Relaxed structures: P63/mmc YSF(10-10) on P4mm BaTiO3(100)

1 cell of YSF(10-10) on 4 of BaTiO3(100), with [1-210] along [010]; the film is strained by −1.2% and −3.3% in the plane and +1.8% along its normal. The learned potential PET-MAD placed the film on the substrate, for up to three pairs of terminations. DFT then relaxed up to 6 Å on each side of the interface, with the rest of the substrate held and the rest of the film rigid, and the same atoms of each slab alone.

The interface (20 Ba, 24 F, 60 O, 24 S, 20 Ti and 24 Y atoms), relaxed in r2SCAN+rVV10:
172
Lattice="3.9762 0 0 0 16.1516 0 0 0 56" pbc="T T F"
O 0.096 1.929 7.081
O 2.035 3.887 7.103
O 0.096 5.967 7.081
O 2.035 7.925 7.103
O 0.096 10.005 7.081
O 2.035 11.963 7.103
O 0.096 14.043 7.081
O 2.035 16.001 7.103
Ti 1.912 2.096 7.214
Ti 1.912 6.134 7.214
Ti 1.912 10.172 7.214
Ti 1.912 14.21 7.214
Ba 3.957 0.009 9.014
Ba 3.957 4.047 9.014
Ba 3.957 8.084 9.014
Ba 3.957 12.122 9.014
O 2.011 1.966 9.094
O 2.011 6.004 9.094
O 2.011 10.042 9.094
O 2.011 14.08 9.094
O 0.048 1.962 11.081
Ti 1.919 2.101 11.099
O 2.007 3.935 11.084
O 0.048 6 11.081
Ti 1.919 6.139 11.099
O 2.007 7.973 11.084
O 0.048 10.038 11.081
Ti 1.919 10.177 11.099
O 2.007 12.011 11.084
O 0.048 14.076 11.081
Ti 1.919 14.215 11.099
O 2.007 16.049 11.084
Ba 0 0.013 13.067
O 1.988 1.974 13.067
Ba 0 4.051 13.067
O 1.988 6.012 13.067
Ba 0 8.088 13.067
O 1.988 10.05 13.067
Ba 0 12.126 13.067
O 1.988 14.088 13.067
O 0 1.974 15.055
Ti 1.988 2.087 15.055
O 1.988 3.953 15.055
O 0 6.012 15.055
Ti 1.988 6.125 15.055
O 1.988 7.991 15.055
O 0 10.05 15.055
Ti 1.988 10.163 15.055
O 1.988 12.029 15.055
O 0 14.088 15.055
Ti 1.988 14.201 15.055
O 1.988 16.067 15.055
Ba 0 0.013 17.043
O 1.988 1.974 17.043
Ba 0 4.051 17.043
O 1.988 6.012 17.043
Ba 0 8.088 17.043
O 1.988 10.05 17.043
Ba 0 12.126 17.043
O 1.988 14.088 17.043
O 0 1.974 19.031
Ti 1.988 2.087 19.031
O 1.988 3.953 19.031
O 0 6.012 19.031
Ti 1.988 6.125 19.031
O 1.988 7.991 19.031
O 0 10.05 19.031
Ti 1.988 10.163 19.031
O 1.988 12.029 19.031
O 0 14.088 19.031
Ti 1.988 14.201 19.031
O 1.988 16.067 19.031
Ba 3.971 4.115 21.046
O 1.99 5.967 20.977
Ba 0.001 8.094 20.993
O 1.991 10.051 20.987
Ba 0 12.111 20.994
O 1.992 14.121 20.98
Ba 3.971 16.087 21.033
O 1.986 1.986 21.115
Ti 1.945 2.029 22.965
O 0.008 6.027 23.001
O 1.994 8.036 22.992
O 0.008 10.068 23.025
Ti 1.985 10.145 23.047
O 1.995 12.052 22.992
O 0.013 14.103 23.003
Ti 1.988 6.146 23.077
Ti 1.978 14.145 23.073
O 2.004 16.133 23.119
O 0.034 1.953 23.217
O 2.005 3.885 23.157
O 1.994 6.122 24.883
Ba 0.002 8.105 24.938
O 1.994 10.057 24.927
O 1.998 13.973 24.878
Ba 0 12.102 24.952
Ba 3.974 16.09 25.043
Ba 0.001 4.084 25.105
O 1.996 1.95 25.668
F 0.005 2.783 27.611
S 1.984 15.372 27.672
Y 1.993 1.997 27.77
S 1.991 5.073 27.81
Y 0.002 5.985 29.24
F 3.975 10.137 29.238
Y 3.973 14.809 29.333
F 3.97 0.932 29.384
F 1.984 2.372 30.156
S 1.985 12.985 30.194
S 1.99 7.552 30.363
Y 1.987 10.268 30.455
Y 3.974 2.01 31.449
S 3.975 4.679 31.528
F 3.975 10.568 31.626
S 3.975 15.556 31.891
F 1.986 2.014 32.574
Y 1.987 6.076 32.695
F 1.987 9.792 32.687
Y 1.987 14.018 32.714
F 3.975 1.964 33.902
S 3.974 7.37 33.914
Y 3.975 10.037 33.895
S 3.976 12.704 33.912
Y 1.986 1.961 35.078
S 1.989 4.628 35.056
F 1.987 10.037 35.071
S 1.985 15.446 35.056
F 3.975 1.957 36.254
Y 3.974 5.999 36.26
F 3.975 10.037 36.269
Y 3.975 14.074 36.259
Y 1.987 10.037 37.445
F 1.986 1.964 37.452
S 1.986 7.37 37.463
S 1.988 12.704 37.462
Y 3.974 1.961 38.628
S 0.001 4.628 38.606
F 3.975 10.037 38.62
S 3.973 15.446 38.605
F 1.986 1.957 39.804
Y 1.986 5.999 39.81
F 1.987 10.037 39.819
Y 1.987 14.074 39.808
F 3.975 1.964 41.002
S 3.974 7.37 41.013
Y 3.975 10.037 40.995
S 3.976 12.704 41.012
Y 1.986 1.961 42.178
S 1.989 4.628 42.156
F 1.987 10.037 42.17
S 1.985 15.446 42.155
F 3.976 1.616 43.401
Y 0.001 5.932 43.39
F 3.973 10.063 43.445
Y 0 14.18 43.407
S 1.988 7.447 44.28
F 1.989 2.528 44.406
Y 1.984 10.067 44.52
S 1.988 12.746 44.546
Y 3.975 2.167 45.624
F 3.974 10.407 45.843
S 0.001 15.567 45.804
S 0.002 4.889 45.915
F 1.986 9.12 46.682
F 1.988 2.022 46.773
Y 1.988 6.69 46.868
Y 1.99 13.975 46.898
Y 3.972 10.011 48.028
S 0.004 12.8 48.157
S 0 7.366 48.457
F 1.986 10.237 48.957

The strained slab of P63/mmc YSF(10-10) alone (24 F, 24 S and 24 Y atoms), relaxed in r2SCAN+rVV10:
72
Lattice="3.9762 0 0 0 16.1516 0 0 0 35.84" pbc="T T F"
F 3.969 2.042 7.01
S 1.989 15.323 7.495
S 1.985 4.583 7.837
Y 1.979 1.816 7.94
Y 3.973 5.802 9.055
Y 0.001 14.655 9.088
F 3.975 9.974 9.204
F 0.004 0.943 9.271
S 1.988 12.854 10.05
F 1.991 2.197 10.131
S 1.986 7.381 10.162
Y 1.986 10.133 10.338
S 3.974 4.556 11.401
Y 3.974 1.884 11.451
F 3.975 10.486 11.559
S 3.974 15.418 11.679
F 1.986 1.884 12.521
Y 1.986 5.99 12.547
F 1.986 9.594 12.561
Y 1.986 13.894 12.56
F 3.974 1.853 13.787
S 3.973 7.259 13.799
Y 3.974 9.926 13.78
S 3.975 12.592 13.797
S 1.988 4.517 14.942
S 1.984 15.335 14.941
Y 1.985 1.85 14.963
F 1.986 9.926 14.956
F 3.974 1.846 16.139
Y 3.973 5.888 16.145
Y 3.974 13.963 16.144
F 3.974 9.925 16.154
F 1.986 1.853 17.337
S 1.985 7.259 17.348
Y 1.986 9.926 17.33
S 1.987 12.592 17.347
Y 3.973 1.85 18.513
S 0 4.517 18.491
F 3.974 9.926 18.505
S 3.972 15.335 18.49
F 1.986 1.846 19.689
Y 1.985 5.888 19.695
F 1.986 9.925 19.704
Y 1.986 13.963 19.693
F 3.974 1.853 20.887
S 3.973 7.259 20.898
Y 3.974 9.926 20.88
S 3.975 12.592 20.897
S 1.988 4.517 22.041
S 1.984 15.335 22.04
Y 1.985 1.85 22.063
F 1.986 9.926 22.055
F 3.975 1.505 23.286
Y 0 5.821 23.275
F 3.972 9.952 23.33
Y 3.975 14.069 23.292
S 1.987 7.336 24.165
F 1.988 2.417 24.291
Y 1.983 9.956 24.404
S 1.987 12.635 24.431
Y 3.974 2.056 25.509
F 3.973 10.296 25.728
S 0 15.456 25.689
S 0.001 4.778 25.8
F 1.985 9.008 26.567
F 1.988 1.911 26.659
Y 1.987 6.579 26.753
Y 1.989 13.864 26.783
Y 3.971 9.9 27.913
S 0.003 12.689 28.042
S 3.975 7.255 28.342
F 1.985 10.126 28.842

The interface (20 Ba, 24 F, 60 O, 24 S, 20 Ti and 24 Y atoms), relaxed in r2SCAN+rVV10:
172
Lattice="3.9762 0 0 0 16.1516 0 0 0 56" pbc="T T F"
O 1.981 1.968 7.229
O 1.981 6.006 7.229
O 1.981 10.044 7.229
O 1.981 14.082 7.229
Ba 0.01 0.02 7.275
Ba 0.01 4.058 7.275
Ba 0.01 8.096 7.275
Ba 0.01 12.134 7.275
O 3.968 1.98 9.14
Ti 2.004 2.074 9.122
O 1.986 3.969 9.132
O 3.968 6.018 9.14
Ti 2.004 6.112 9.122
O 1.986 8.007 9.132
O 3.968 10.056 9.14
Ti 2.004 10.15 9.122
O 1.986 12.045 9.132
O 3.968 14.093 9.14
Ti 2.004 14.188 9.122
O 1.986 16.083 9.132
Ba 0.004 0.014 11.18
O 1.986 1.972 11.17
Ba 0.004 4.052 11.18
O 1.986 6.01 11.17
Ba 0.004 8.089 11.18
O 1.986 10.048 11.17
Ba 0.004 12.127 11.18
O 1.986 14.086 11.17
O 0 1.974 13.14
Ti 1.988 2.087 13.14
O 1.988 3.953 13.14
O 0 6.012 13.14
Ti 1.988 6.125 13.14
O 1.988 7.991 13.14
O 0 10.05 13.14
Ti 1.988 10.163 13.14
O 1.988 12.029 13.14
O 0 14.088 13.14
Ti 1.988 14.201 13.14
O 1.988 16.067 13.14
Ba 0 0.013 15.128
O 1.988 1.974 15.128
Ba 0 4.051 15.128
O 1.988 6.012 15.128
Ba 0 8.088 15.128
O 1.988 10.05 15.128
Ba 0 12.126 15.128
O 1.988 14.088 15.128
O 0 1.974 17.116
Ti 1.988 2.087 17.116
O 1.988 3.953 17.116
O 0 6.012 17.116
Ti 1.988 6.125 17.116
O 1.988 7.991 17.116
O 0 10.05 17.116
Ti 1.988 10.163 17.116
O 1.988 12.029 17.116
O 0 14.088 17.116
Ti 1.988 14.201 17.116
O 1.988 16.067 17.116
Ba 0 0.013 19.104
O 1.988 1.974 19.104
Ba 0 4.051 19.104
O 1.988 6.012 19.104
Ba 0 8.088 19.104
O 1.988 10.05 19.104
Ba 0 12.126 19.104
O 1.988 14.088 19.104
Ti 1.928 10.171 21.036
O 1.996 12.009 21.041
Ti 1.935 14.205 21.034
O 3.944 1.988 21.104
Ti 2.059 2.14 21.139
O 2.002 3.975 21.132
O 0.062 6.004 21.131
Ti 1.921 6.1 21.131
O 2.006 7.981 21.112
O 0.03 10.051 21.071
O 0.022 14.069 21.061
O 1.988 16.035 21.088
O 1.983 14.001 23.032
O 1.972 2.001 23.102
O 2.053 5.991 23.148
Ba 3.954 8.119 23.076
O 1.992 10.123 23.059
Ba 3.94 12.119 23.081
Ba 0.006 16.127 23.067
Ba 0.04 4.024 23.363
O 2.012 8.147 24.939
Ti 1.884 10.239 24.915
Ti 1.885 14.116 24.885
O 2.009 15.952 24.869
O 3.91 1.796 25.006
Ti 2.138 1.792 25.078
O 0.113 6.095 25.076
Ti 1.917 6.396 25.068
O 0.077 10.09 25.071
O 2.033 12.055 25.051
O 0.074 14.043 25.072
O 1.949 3.636 25.58
S 1.92 0.943 27.533
S 2.148 6.554 27.544
Y 1.829 3.835 27.753
F 3.833 3.073 27.986
Y 3.927 0.031 28.957
F 0.044 11.792 29.148
Y 0.138 7.349 29.151
F 0.233 5.11 29.326
F 2.093 3.588 30.042
S 2.092 9.14 29.976
S 1.966 14.626 30.085
Y 2.03 11.904 30.267
S 0.032 1.288 31.299
Y 0.062 3.978 31.319
F 0.032 12.403 31.473
S 0.035 6.6 31.717
F 2.038 3.96 32.428
Y 2.03 8.141 32.531
F 2.023 11.558 32.496
Y 2.022 16.054 32.472
F 0.041 3.995 33.711
S 0.041 9.401 33.722
Y 0.041 12.068 33.704
S 0.042 14.735 33.721
S 2.028 1.325 34.864
Y 2.029 3.992 34.887
S 2.031 6.659 34.865
F 2.029 12.068 34.879
F 0.041 3.988 36.062
Y 0.041 8.03 36.069
F 0.041 12.068 36.078
Y 0.042 16.106 36.067
F 2.029 3.995 37.261
S 2.029 9.401 37.272
Y 2.029 12.068 37.253
S 2.03 14.735 37.27
S 0.04 1.325 38.414
Y 0.041 3.992 38.437
S 0.043 6.659 38.415
F 0.041 12.068 38.429
F 2.029 3.988 39.612
Y 2.029 8.03 39.618
F 2.029 12.068 39.627
Y 2.03 16.106 39.617
F 0.041 3.995 40.81
S 0.041 9.401 40.822
Y 0.041 12.068 40.803
S 0.042 14.735 40.82
S 2.028 1.325 41.964
Y 2.029 3.992 41.986
S 2.031 6.659 41.964
F 2.029 12.068 41.979
Y 0.042 0.059 43.216
F 0.042 3.648 43.21
Y 0.043 7.963 43.198
F 0.04 12.094 43.254
S 2.031 9.478 44.088
F 2.032 4.559 44.214
Y 2.027 12.098 44.328
S 2.03 14.777 44.355
Y 0.041 4.198 45.432
S 0.043 1.446 45.613
S 0.045 6.92 45.724
F 0.041 12.438 45.651
F 2.029 11.151 46.49
F 2.031 4.053 46.582
Y 2.03 8.722 46.676
Y 2.033 16.007 46.707
Y 0.039 12.042 47.836
S 0.046 14.831 47.966
S 0.043 9.397 48.265
F 2.028 12.268 48.765
